Relaxed point defects in Zr3NbC4 (R-3m)

Each is one defect in a periodic cell, named by the atoms that it adds and removes. Nearby atoms may have rearranged, and its site needn't be the most stable one. Unless it was free, the lattice is the bulk crystal's, which may come from another functional.

One interstitial Be atom (BeC32Nb8Zr24), relaxed in r2SCAN with the lattice free:
65
Lattice="-13.1855 0 0 19.7783 5.7184 0.0009 -39.5565 -9.5323 -10.7946" pbc="T T T"
C -42.851 -7.607 -9.416
C -39.554 -7.636 -9.422
C -36.258 -7.607 -9.416
C -32.962 -7.604 -9.45
C -34.612 -4.751 -9.442
C -31.311 -4.751 -9.442
C -28.023 -4.754 -9.42
C -24.714 -4.754 -9.42
Zr -32.962 -5.706 -8.232
Zr -36.266 -5.7 -8.089
Zr -29.657 -5.7 -8.089
Zr -26.369 -5.727 -8.057
Zr -24.731 -2.857 -8.067
Zr -14.821 -2.857 -8.067
Zr -21.436 -2.838 -8.082
Zr -18.116 -2.838 -8.082
C -29.636 -3.78 -6.685
C -26.369 -3.845 -6.699
C -23.101 -3.78 -6.685
C -18.115 -0.955 -6.674
C -8.252 -0.955 -6.674
C -19.776 -3.864 -6.611
C -14.766 -0.894 -6.619
C -11.601 -0.894 -6.619
Be -13.183 0.012 -5.9
Nb -31.049 -4.584 -5.352
Nb -21.688 -4.584 -5.352
Nb -19.776 -1.952 -5.406
Nb -16.451 -1.81 -5.412
Nb -9.916 -1.81 -5.412
Nb -8.182 0.904 -5.393
Nb -4.999 0.904 -5.393
Nb -13.183 -2.191 -5.336
C -13.183 0.014 -4.179
C -24.747 -2.861 -4.121
C -14.805 -2.861 -4.121
C -21.453 -2.832 -4.127
C -18.099 -2.832 -4.127
C -9.868 0.03 -4.125
C -6.591 -0.015 -4.12
C -3.313 0.03 -4.125
Zr -18.134 -0.949 -2.744
Zr -14.829 -0.931 -2.749
Zr -11.538 -0.931 -2.749
Zr -8.233 -0.949 -2.744
Zr -6.591 1.883 -2.698
Zr -3.327 1.935 -2.72
Zr 0.002 1.922 -2.743
Zr 3.331 1.935 -2.72
C -8.237 0.964 -1.369
C -4.944 0.964 -1.369
C -1.642 0.964 -1.39
C 1.647 0.964 -1.39
C 0.002 3.807 -1.375
C 3.305 3.835 -1.383
C 6.595 3.832 -1.403
C 9.885 3.835 -1.383
Zr -9.882 0.011 -0.017
Zr -3.299 0.011 -0.017
Zr 0.002 0.028 -0.042
Zr -1.643 2.874 -0.011
Zr 1.647 2.874 -0.011
Zr 4.94 2.865 -0.027
Zr 8.25 2.865 -0.027
Zr 13.188 5.716 0.001
